Relaxed structures: YPt3Ge

In YPt3Ge, every Y atom was replaced by Sc, Tb or Lu. Each began in the structure of YPt3Ge, and the atoms and the lattice relaxed within its symmetry.

YPt3Ge (P4mm), relaxed in PBEsol (our DFT code):
{"group": "P4mm", "cell": {"a": 4.004, "c": 5.708}, "sites": [["Ge", "1b", 0.5, 0.5, 0.6738], ["Pt", "1b", 0.5, 0.5, 0.0848], ["Pt", "2c", 0, 0.5, 0.4192], ["Y", "1a", 0, 0, 0.0045]]}

YPt3Ge (P4mm), relaxed in optB88-vdW (VASP):
{"group": "P4mm", "cell": {"a": 4.061, "c": 5.802}, "sites": [["Ge", "1b", 0.5, 0.5, 0.6711], ["Pt", "1b", 0.5, 0.5, 0.0797], ["Pt", "2c", 0, 0.5, 0.4186], ["Y", "1a", 0, 0, 0.0134]]}

YPt3Ge (P4mm), relaxed in r2SCAN+rVV10 (VASP):
{"group": "P4mm", "cell": {"a": 4.026, "c": 5.702}, "sites": [["Ge", "1b", 0.5, 0.5, 0.6734], ["Pt", "1b", 0.5, 0.5, 0.084], ["Pt", "2c", 0, 0.5, 0.4218], ["Y", "1a", 0, 0, 0.0004]]}

YPt3Ge (P4mm), relaxed in r2SCAN-L (VASP):
{"group": "P4mm", "cell": {"a": 4.058, "c": 5.783}, "sites": [["Ge", "1b", 0.5, 0.5, 0.6711], ["Pt", "1b", 0.5, 0.5, 0.0801], ["Pt", "2c", 0, 0.5, 0.4189], ["Y", "1a", 0, 0, 0.0126]]}

YPt3Ge (P4mm), relaxed in HSE06 (our DFT code):
{"group": "P4mm", "cell": {"a": 4.024, "c": 5.729}, "sites": [["Ge", "1b", 0.5, 0.5, 0.6711], ["Pt", "1b", 0.5, 0.5, 0.0811], ["Pt", "2c", 0, 0.5, 0.4208], ["Y", "1a", 0, 0, 0.0077]]}

YPt3Ge (P4mm), relaxed in HSE12s (our DFT code):
{"group": "P4mm", "cell": {"a": 4.021, "c": 5.715}, "sites": [["Ge", "1b", 0.5, 0.5, 0.6704], ["Pt", "1b", 0.5, 0.5, 0.0807], ["Pt", "2c", 0, 0.5, 0.4214], ["Y", "1a", 0, 0, 0.0075]]}

YPt3Ge (P4mm), relaxed in rev-vdW-DF2 (CP2K):
{"group": "P4mm", "cell": {"a": 4.039, "c": 5.823}, "sites": [["Ge", "1b", 0.5, 0.5, 0.6732], ["Pt", "1b", 0.5, 0.5, 0.0812], ["Pt", "2c", 0, 0.5, 0.4154], ["Y", "1a", 0, 0, 0.0162]]}

ScPt3Ge (P4mm), relaxed in optB88-vdW (VASP):
{"group": "P4mm", "cell": {"a": 3.952, "c": 5.972}, "sites": [["Ge", "1b", 0.5, 0.5, 0.6681], ["Pt", "1b", 0.5, 0.5, 0.0647], ["Pt", "2c", 0, 0.5, 0.4047], ["Sc", "1a", 0, 0, 0.0594]]}

ScPt3Ge (P4mm), relaxed in r2SCAN+rVV10 (VASP):
{"group": "P4mm", "cell": {"a": 3.917, "c": 5.87}, "sites": [["Ge", "1b", 0.5, 0.5, 0.67], ["Pt", "1b", 0.5, 0.5, 0.068], ["Pt", "2c", 0, 0.5, 0.4072], ["Sc", "1a", 0, 0, 0.049]]}

ScPt3Ge (P4mm), relaxed in r2SCAN-L (VASP):
{"group": "P4mm", "cell": {"a": 3.95, "c": 5.946}, "sites": [["Ge", "1b", 0.5, 0.5, 0.6674], ["Pt", "1b", 0.5, 0.5, 0.0648], ["Pt", "2c", 0, 0.5, 0.4053], ["Sc", "1a", 0, 0, 0.0588]]}

ScPt3Ge (P4mm), relaxed in HSE12s (our DFT code):
{"group": "P4mm", "cell": {"a": 3.913, "c": 5.874}, "sites": [["Ge", "1b", 0.5, 0.5, 0.6674], ["Pt", "1b", 0.5, 0.5, 0.0659], ["Pt", "2c", 0, 0.5, 0.4075], ["Sc", "1a", 0, 0, 0.0533]]}

LuPt3Ge (P4mm), relaxed in PBEsol (our DFT code):
{"group": "P4mm", "cell": {"a": 3.966, "c": 5.786}, "sites": [["Ge", "1b", 0.5, 0.5, 0.6716], ["Lu", "1a", 0, 0, 0.026], ["Pt", "1b", 0.5, 0.5, 0.0774], ["Pt", "2c", 0, 0.5, 0.4133]]}

LuPt3Ge (P4mm), relaxed in optB88-vdW (VASP):
{"group": "P4mm", "cell": {"a": 4.021, "c": 5.895}, "sites": [["Ge", "1b", 0.5, 0.5, 0.6687], ["Lu", "1a", 0, 0, 0.036], ["Pt", "1b", 0.5, 0.5, 0.0715], ["Pt", "2c", 0, 0.5, 0.4127]]}

LuPt3Ge (P4mm), relaxed in r2SCAN+rVV10 (VASP):
{"group": "P4mm", "cell": {"a": 3.983, "c": 5.789}, "sites": [["Ge", "1b", 0.5, 0.5, 0.6708], ["Lu", "1a", 0, 0, 0.0254], ["Pt", "1b", 0.5, 0.5, 0.0752], ["Pt", "2c", 0, 0.5, 0.415]]}

LuPt3Ge (P4mm), relaxed in r2SCAN-L (VASP):
{"group": "P4mm", "cell": {"a": 4.02, "c": 5.87}, "sites": [["Ge", "1b", 0.5, 0.5, 0.669], ["Lu", "1a", 0, 0, 0.0335], ["Pt", "1b", 0.5, 0.5, 0.0723], ["Pt", "2c", 0, 0.5, 0.4134]]}

LuPt3Ge (P4mm), relaxed in HSE06 (our DFT code):
{"group": "P4mm", "cell": {"a": 3.992, "c": 5.79}, "sites": [["Ge", "1b", 0.5, 0.5, 0.6694], ["Lu", "1a", 0, 0, 0.0254], ["Pt", "1b", 0.5, 0.5, 0.0751], ["Pt", "2c", 0, 0.5, 0.4158]]}

LuPt3Ge (P4mm), relaxed in HSE12s (our DFT code):
{"group": "P4mm", "cell": {"a": 3.991, "c": 5.775}, "sites": [["Ge", "1b", 0.5, 0.5, 0.6688], ["Lu", "1a", 0, 0, 0.0249], ["Pt", "1b", 0.5, 0.5, 0.0749], ["Pt", "2c", 0, 0.5, 0.4165]]}

ScPt3Ge (P4mm), held on the lattice of YPt3Ge, relaxed in r2SCAN (our DFT code):
{"group": "P4mm", "cell": {"a": 4.036, "c": 5.718}, "sites": [["Ge", "1b", 0.5, 0.5, 0.6639], ["Pt", "1b", 0.5, 0.5, 0.0707], ["Pt", "2c", 0, 0.5, 0.4064], ["Sc", "1a", 0, 0, 0.0543]]}

ScPt3Ge (P4mm), held on the lattice of YPt3Ge, relaxed in PBEsol (our DFT code):
{"group": "P4mm", "cell": {"a": 4.004, "c": 5.708}, "sites": [["Ge", "1b", 0.5, 0.5, 0.6661], ["Pt", "1b", 0.5, 0.5, 0.0734], ["Pt", "2c", 0, 0.5, 0.4052], ["Sc", "1a", 0, 0, 0.0515]]}

ScPt3Ge (P4mm), held on the lattice of YPt3Ge, relaxed in optB88-vdW (VASP):
{"group": "P4mm", "cell": {"a": 4.061, "c": 5.802}, "sites": [["Ge", "1b", 0.5, 0.5, 0.6637], ["Pt", "1b", 0.5, 0.5, 0.0686], ["Pt", "2c", 0, 0.5, 0.4048], ["Sc", "1a", 0, 0, 0.0596]]}

ScPt3Ge (P4mm), held on the lattice of YPt3Ge, relaxed in r2SCAN+rVV10 (VASP):
{"group": "P4mm", "cell": {"a": 4.026, "c": 5.702}, "sites": [["Ge", "1b", 0.5, 0.5, 0.6655], ["Pt", "1b", 0.5, 0.5, 0.0719], ["Pt", "2c", 0, 0.5, 0.4075], ["Sc", "1a", 0, 0, 0.0492]]}

ScPt3Ge (P4mm), held on the lattice of YPt3Ge, relaxed in r2SCAN-L (VASP):
{"group": "P4mm", "cell": {"a": 4.058, "c": 5.783}, "sites": [["Ge", "1b", 0.5, 0.5, 0.6626], ["Pt", "1b", 0.5, 0.5, 0.0684], ["Pt", "2c", 0, 0.5, 0.4053], ["Sc", "1a", 0, 0, 0.0598]]}

ScPt3Ge (P4mm), held on the lattice of YPt3Ge, relaxed in HSE12s (our DFT code):
{"group": "P4mm", "cell": {"a": 4.021, "c": 5.714}, "sites": [["Ge", "1b", 0.5, 0.5, 0.6626], ["Pt", "1b", 0.5, 0.5, 0.0693], ["Pt", "2c", 0, 0.5, 0.4076], ["Sc", "1a", 0, 0, 0.0544]]}
